Relaxed structures: amorphous Al43Si40La17 oxynitride with 32% N

A learned potential made each cell by melting and quenching, and set its density. DFT then relaxed only the atoms.

A cell of the glass (Al14La5N15O32Si13), relaxed in r2SCAN:
79
Lattice="10.0128 0 0 0 10.0128 0 0 0 10.0128" pbc="T T T"
N 9.399 6.421 0.186
O 1.398 8.435 0.16
O 5.791 0.202 0.75
Al 9.452 4.731 0.784
Si 10.01 7.846 0.829
N 9.05 9.275 0.954
O 6.51 7.585 1.055
O 2.897 6.115 1.17
Al 7.243 9.172 1.208
Al 4.232 4.976 1.301
N 1.581 1.454 1.524
Si 7.62 2.656 1.454
N 7.897 4.312 1.691
O 0.982 4.498 1.9
Al 9.942 0.548 1.958
O 3.443 3.474 1.969
O 8.828 1.856 2.182
Si 1.879 2.988 2.21
Si 1.721 6.065 2.243
La 4.081 0.577 2.342
O 6.275 2.249 2.38
N 0.621 7.347 2.492
O 5.335 5.549 2.565
Al 5.949 7.301 2.691
O 6.908 9.285 3.008
Al 6.941 4.936 3.135
O 4.452 8.039 3.301
O 2.537 6.013 3.705
O 1.793 2.911 3.834
O 7.242 6.637 3.787
N 9.648 9.735 3.8
Si 6.268 2.282 4.038
Si 0.554 8.236 4.004
Si 7.944 9.821 4.144
O 4.758 1.716 4.275
Si 3.342 7.401 4.326
N 2.167 8.624 4.527
O 7.519 1.34 4.588
N 6.437 3.852 4.602
La 3.693 4.001 4.89
La 0.164 2.02 5.303
O 9.128 4.175 5.325
N 9.826 7.246 5.318
Al 7.876 7.219 5.36
O 4.038 6.544 5.55
O 7.642 9.011 5.551
Al 0.226 5.422 5.784
Al 7.492 4.317 6.057
O 1.684 4.493 6.154
Al 2.482 9.54 6.153
O 1.981 1.22 6.405
O 4.199 9.338 6.36
O 7.473 5.994 6.477
O 4.645 4.642 7.149
Si 0.114 7.696 7.105
Si 4.313 6.321 7.244
N 1.373 8.738 7.404
Al 7.995 9.819 7.429
O 0.265 6.051 7.496
N 9.123 1.316 7.678
O 7.558 3.634 7.668
O 8.711 8.215 7.728
N 5.488 7.393 7.788
Si 4.956 9.008 7.773
Al 1.805 5.042 7.888
N 6.312 0.045 8.123
N 2.926 6.406 8.169
Si 8.432 2.605 8.602
O 2.455 3.58 8.667
Al 4.249 3.712 8.695
La 1.505 1.184 8.802
Al 2.426 8.024 8.823
O 3.714 9.263 8.889
La 7.165 6.19 9.043
O 4.648 2.033 9.085
Si 5.977 1.141 9.386
O 9.58 3.468 9.452
O 5.09 4.72 9.847
N 7.334 2.099 9.853

A cell of the glass (Al13La6N15O32Si13), relaxed in r2SCAN:
79
Lattice="10.0677 0 0 0 10.0677 0 0 0 10.0677" pbc="T T T"
O 1.586 0.68 0.123
O 1.179 6.704 0.211
O 3.721 5.284 0.587
O 1.445 3.653 0.803
O 5.094 9.442 0.79
Si 10.032 2.779 0.925
N 8.65 3.708 1.058
O 6.321 6.068 1.276
Si 7.617 7.152 1.27
O 5.378 3.621 1.482
Si 4.956 5.243 1.667
Al 1.435 0.302 1.849
Si 0.494 7.03 1.927
N 8.981 6.377 2.057
O 7.265 8.446 2.092
Si 4.251 9.351 2.13
O 3.567 7.887 2.244
N 0.307 1.767 2.343
O 6.971 1.367 2.372
N 0.562 8.724 2.433
N 3.169 0.556 2.527
Al 8.509 4.63 2.588
Al 6.207 2.81 2.856
N 1.533 6.08 2.941
La 2.689 3.542 3.047
Al 7.129 9.855 3.004
N 4.262 5.484 3.221
Si 3.102 6.732 3.295
O 5.316 9.56 3.506
O 7.173 4.063 3.601
O 9.96 4.016 3.666
Si 0.04 2.316 3.966
O 4.872 2.494 4.024
Si 9.901 8.88 4
Al 4.182 0.862 4.057
O 8.48 9.596 4.157
Al 0.432 5.579 4.511
N 1.535 2.228 4.806
O 2.959 7.533 4.753
N 9.908 7.395 4.93
O 6.948 6.653 5.018
O 9.018 1.903 5.118
O 1.019 9.586 5.2
N 3.597 0.414 5.716
O 1.72 5.093 5.661
Si 8.422 6.776 5.736
Si 1.958 0.922 5.839
O 9.047 5.251 5.784
Al 1.53 7.908 5.766
La 5.215 7.97 5.8
La 6.09 4.258 5.915
O 6.44 0.472 6.123
Al 8.021 1.161 6.466
O 4.189 5.729 6.525
Al 4.949 1.067 6.836
La 0.201 3.445 6.977
Si 2.631 5.577 7.014
N 8.012 7.531 7.171
O 4.866 2.75 7.333
O 7.84 2.769 7.251
N 1.495 1.312 7.429
N 1.883 7.147 7.391
O 8.828 0.225 7.822
N 2.167 4.507 8.274
O 6.762 5.273 8.256
O 5.535 7.73 8.279
O 4.625 0.361 8.402
Si 6.97 6.872 8.422
Al 8.754 8.606 8.428
Al 0.426 0.64 8.773
O 0.398 8.816 8.895
Si 1.669 7.776 8.968
La 3.152 2.182 9.058
Al 4.641 8.92 9.274
O 9.732 2.155 9.465
La 7.181 3.222 9.479
O 3.017 8.379 9.494
N 7.87 7.556 9.7
Al 2.112 5.091 10.012

A cell of the glass (Al14La5N15O32Si13), relaxed in r2SCAN:
79
Lattice="10.0128 0 0 0 10.0128 0 0 0 10.0128" pbc="T T T"
O 5.817 5.108 0.036
N 9.717 8.58 0.007
O 0.59 3.306 0.144
N 8.694 5.322 0.063
N 2.911 1.011 0.369
Al 7.157 6.312 0.503
N 5.884 1.324 0.672
Al 6.313 9.421 0.899
Si 9.914 4.601 1.007
N 2.218 7.961 0.968
Al 1.529 2.076 1.104
O 1.089 5.647 1.205
O 0.3 0.892 1.602
Al 3.175 9.412 1.568
O 3.608 5.667 1.676
O 4.852 8.937 1.75
Al 9.393 9.344 1.681
Al 5.185 5.089 1.78
Si 2.271 6.527 1.898
O 7.672 9.366 2.011
Si 6.082 2.107 2.187
O 6.533 6.171 2.173
O 7.621 2.57 2.323
O 5.201 3.457 2.429
O 9.639 3.977 2.495
O 1.976 2.483 2.757
O 2.547 9.893 3.16
Al 0.902 0.776 3.334
O 0.084 9.005 3.276
O 5.797 1.013 3.364
Si 8.678 3.078 3.455
N 2.009 6.72 3.581
La 6.168 8.064 3.694
O 9.319 1.604 4.06
Al 2.824 2.83 4.24
O 4.637 6.304 4.393
Al 0.62 7.684 4.367
Si 3.071 6.055 4.703
N 8.16 3.959 4.786
Si 5.3 1.052 4.929
O 3.047 4.431 4.939
Al 2.771 9.665 4.92
O 1.852 1.362 4.996
O 4.368 2.372 5.003
N 9.527 6.452 5.314
Al 8.299 0.703 5.444
N 7.859 8.954 5.411
N 4.551 9.608 5.35
La 5.868 4.505 5.535
Si 9.373 4.748 5.69
N 1.431 8.69 5.69
O 6.649 1.332 5.811
O 0.734 3.751 5.771
O 6.806 6.651 5.834
Si 8.27 7.425 6.044
Al 0.818 2.025 6.272
O 2.714 6.534 6.302
O 9.275 1.45 6.728
Si 1.777 7.771 7.058
O 9.104 4.658 7.346
La 5.946 8.992 7.292
O 4.54 5.019 7.645
O 1.854 1.982 7.7
La 2.263 4.535 7.718
N 8.47 7.528 7.736
O 6.534 3.456 8.035
N 2.186 8.881 8.312
O 4.476 0.744 8.39
Al 9.312 6.038 8.446
N 1.091 6.665 8.352
Al 2.646 0.589 8.484
O 7.783 0.094 8.595
La 8.393 2.373 8.717
Si 5.34 4.211 8.783
Si 8.306 8.595 9.048
O 4.211 3.187 9.423
Si 1.29 8.013 9.551
Si 4.465 1.59 9.815
N 6.842 8.016 9.787

A cell of the glass (Al14La5N15O32Si13), relaxed in r2SCAN:
79
Lattice="10.0128 0 0 0 10.0128 0 0 0 10.0128" pbc="T T T"
Al 9.316 1.325 0.295
N 2.923 6.051 0.295
Al 6.083 5.113 0.368
O 7.737 0.326 0.787
La 2.302 9.637 0.922
Al 9.091 4.472 0.979
O 9.641 2.848 1.072
N 4.932 3.738 1.127
Si 7.213 8.819 1.069
O 0.054 0.116 1.599
O 5.684 9.026 1.61
Si 2.847 6.212 1.989
N 6.307 5.911 2.062
O 1.41 5.506 2.246
La 5.625 1.336 2.286
O 2.968 7.806 2.337
N 8.157 8.131 2.424
O 3.281 0.961 2.59
Si 5.205 4.618 2.622
N 8.97 5.316 2.667
Si 9.266 9.48 2.885
Si 7.729 6.406 2.978
N 3.857 5.47 3.208
Si 0.415 5.368 3.515
O 8.224 0.625 3.568
O 5.964 3.602 3.671
La 5.007 7.753 3.673
O 0.591 9.204 3.839
O 5.192 0.06 4.373
O 0.877 4.052 4.403
O 0.862 6.503 4.643
N 7.237 6.212 4.686
La 2.405 0.831 4.762
O 8.316 3.142 4.942
Si 8.292 1.463 4.994
Al 6.849 4.322 5.197
Al 0.578 8.145 5.283
O 9.874 1.353 5.444
La 2.892 5.13 5.543
O 8.889 8.188 5.47
O 3.451 7.836 5.569
Al 0.145 3.092 5.688
Si 7.608 7.382 5.944
Si 5.761 9.948 5.914
O 5.114 4.582 5.961
N 7.056 1.051 6.084
O 2.011 2.588 6.339
N 6.216 8.331 6.348
N 4.201 0.292 6.829
N 1.516 9.003 6.769
Si 3.271 8.697 6.968
O 7.309 4.141 7.135
O 0.008 3.534 7.397
O 7.852 6.824 7.514
Al 5.645 4.33 7.598
O 8.865 9.608 7.739
Al 7.693 0.852 7.842
O 2.602 5.76 7.855
Al 1.315 2.416 8.05
Si 0.417 9.468 8.113
Al 6.089 7.601 8.164
Si 4.746 1.106 8.295
O 4.839 2.835 8.263
Al 8.553 3.883 8.438
N 4.057 8.063 8.375
O 6.154 0.419 8.586
O 8.392 2.101 8.832
N 5.349 5.791 8.763
Si 3.73 6.475 8.881
N 0.904 0.852 8.988
Al 8.969 7.028 8.966
O 0.343 8.133 9.104
O 2.21 3.463 9.248
Al 1.57 5.186 9.302
N 9.753 5.368 9.417
O 3.877 1.199 9.712
O 7.32 7.828 9.718
Al 3.826 3.032 9.86
O 7.562 4.355 9.961

A cell of the glass (Al14La6N16O32Si13), relaxed in r2SCAN:
81
Lattice="10.1309 0 0 0 10.1309 0 0 0 10.1309" pbc="T T T"
Si 4.037 0.528 0.135
Si 0.352 3.214 0.066
O 0.37 8.944 0.145
Al 9.326 0.2 0.154
La 6.757 2.32 0.355
N 5.253 6.551 0.395
N 1.846 3.945 0.572
Si 4.303 7.871 0.725
O 4.585 3.847 0.924
O 2.697 7.557 0.941
O 2.663 0.324 1.005
N 9.151 3.51 1.128
Al 1.708 5.83 1.105
Si 8.359 5.033 1.19
O 5.092 1.02 1.279
Al 1.675 9.032 1.301
Si 5.243 5.274 1.493
O 6.803 4.652 1.628
N 8.4 0.845 1.717
O 4.799 8.611 2.077
O 9.056 6.017 2.193
Al 9.243 2.321 2.633
La 3.29 2.223 2.663
O 7.91 8.331 2.74
O 1.545 6.172 2.809
O 4.448 5.607 2.871
N 1.017 8.956 2.954
Si 7.943 9.922 3.031
O 0.784 1.687 3.091
Si 5.139 9.211 3.533
O 6.414 0.061 3.61
Al 8.482 6.897 3.558
Si 0.498 0.187 3.841
Si 1.183 7.445 3.771
O 8.845 3.418 3.972
O 3.872 10.121 4.008
N 9.008 0.223 4.275
Al 3.984 6.442 4.386
O 5.257 7.885 4.52
O 3.137 2.918 4.701
N 7.449 5.888 4.728
N 9.968 7.14 4.82
N 2.496 7.598 4.898
Si 7.782 4.204 4.994
O 1.36 0.224 5.231
O 6.524 3.231 5.231
Al 2.881 9.442 5.321
La 0.955 3.201 5.59
N 4.604 5.623 5.91
Al 6.039 6.848 5.873
Al 8.775 6.386 6.143
Al 1.285 6.92 6.313
La 4.666 3.113 6.445
N 8.742 4.467 6.472
O 1.823 5.245 6.491
La 8.965 9.646 6.553
O 7.503 7.593 6.653
O 3.76 9.74 6.814
N 9.559 1.829 7.115
Al 3.373 5.796 7.299
O 2.003 2.202 7.488
O 5.24 7.656 7.519
Si 8.733 3.213 7.639
N 9.919 7.093 7.565
N 2.573 7.486 7.859
Si 3.926 8.55 7.896
O 0.837 9.782 7.907
Si 0.797 1.31 8.087
O 3.848 4.481 8.347
O 7.32 2.952 8.374
O 9.908 3.981 8.738
Al 9.753 5.758 8.815
Al 0.958 8.051 8.761
La 6.975 7.764 9.12
O 8.057 9.797 9.154
O 3.993 1.854 9.314
N 4.382 9.105 9.55
N 0.341 1.589 9.736
Al 3.391 3.526 9.702
O 8.259 5.751 9.818
O 0.817 6.418 9.866

A cell of the glass (Al14La5N15O32Si13), relaxed in r2SCAN:
79
Lattice="10.0128 0 0 0 10.0128 0 0 0 10.0128" pbc="T T T"
O 4.098 1.363 0.015
O 5.24 5.733 0.005
La 1.501 1.468 0.537
Si 0.982 4.65 0.881
N 6.198 7.976 0.854
N 9.926 6.02 1.031
Si 6.768 9.541 0.971
N 0.094 3.258 1.134
O 1.099 9.4 1.467
Si 4.517 1.69 1.624
N 4.749 3.392 1.629
Al 5.95 6.35 1.567
O 8.273 9.839 1.598
O 7.296 5.168 1.74
La 3.284 8.51 1.652
La 7.686 2.723 1.771
N 5.889 0.691 2.037
O 1.994 4.526 2.233
O 3.181 1.093 2.317
Si 8.726 5.778 2.272
Al 9.786 9.742 2.548
Al 3.783 4.613 2.681
N 4.499 6.343 2.742
Al 0.513 3.368 2.985
O 8.289 7.148 2.951
N 0.067 1.454 3.176
O 9.237 4.626 3.348
Al 6.047 0.052 3.803
O 4.828 8.788 3.818
O 0.123 8.695 4.06
Si 4.494 7.221 4.235
O 3.727 4.229 4.405
Al 8.542 7.914 4.463
O 7.525 9.344 4.564
O 6.386 1.438 4.845
Si 0.509 1.599 4.798
N 1.085 3.238 4.764
N 2.894 7.332 4.902
Al 1.492 8.649 5.215
O 5.638 6.677 5.27
Si 2.558 3.721 5.376
O 1.554 0.479 5.572
O 9.196 1.802 5.731
Al 7.859 0.606 5.868
N 8.394 6.783 5.886
O 3.224 2.409 6.045
La 9.34 4.438 6.348
La 5.479 2.889 6.415
Si 6.785 6.373 6.398
Si 2.508 6.614 6.44
O 6.968 4.729 6.499
N 2.221 4.867 6.675
N 1.196 7.721 6.797
O 8.919 9.397 6.854
Al 2.495 1.188 7.161
Al 9.352 7.583 7.246
O 7.17 1.515 7.253
O 4.21 0.721 7.558
O 3.546 6.984 7.616
O 6.441 7.103 7.789
O 1.801 2.578 8.133
Si 2.561 4.039 8.217
O 9.68 6.015 8.276
Al 9.736 9.874 8.342
O 1.555 9.998 8.302
O 4.156 3.823 8.44
Al 2.483 8.251 8.397
Si 7.377 1.552 8.866
Si 4.753 0.208 9.016
O 8.993 1.221 9.134
O 9.367 8.275 9.061
Al 5.398 7.356 9.183
N 6.453 0.181 9.378
N 4.034 8.735 9.367
N 6.827 2.97 9.574
O 1.935 4.7 9.571
Si 0.142 6.916 9.602
O 1.691 7.378 9.702
Al 5.273 3.949 9.871
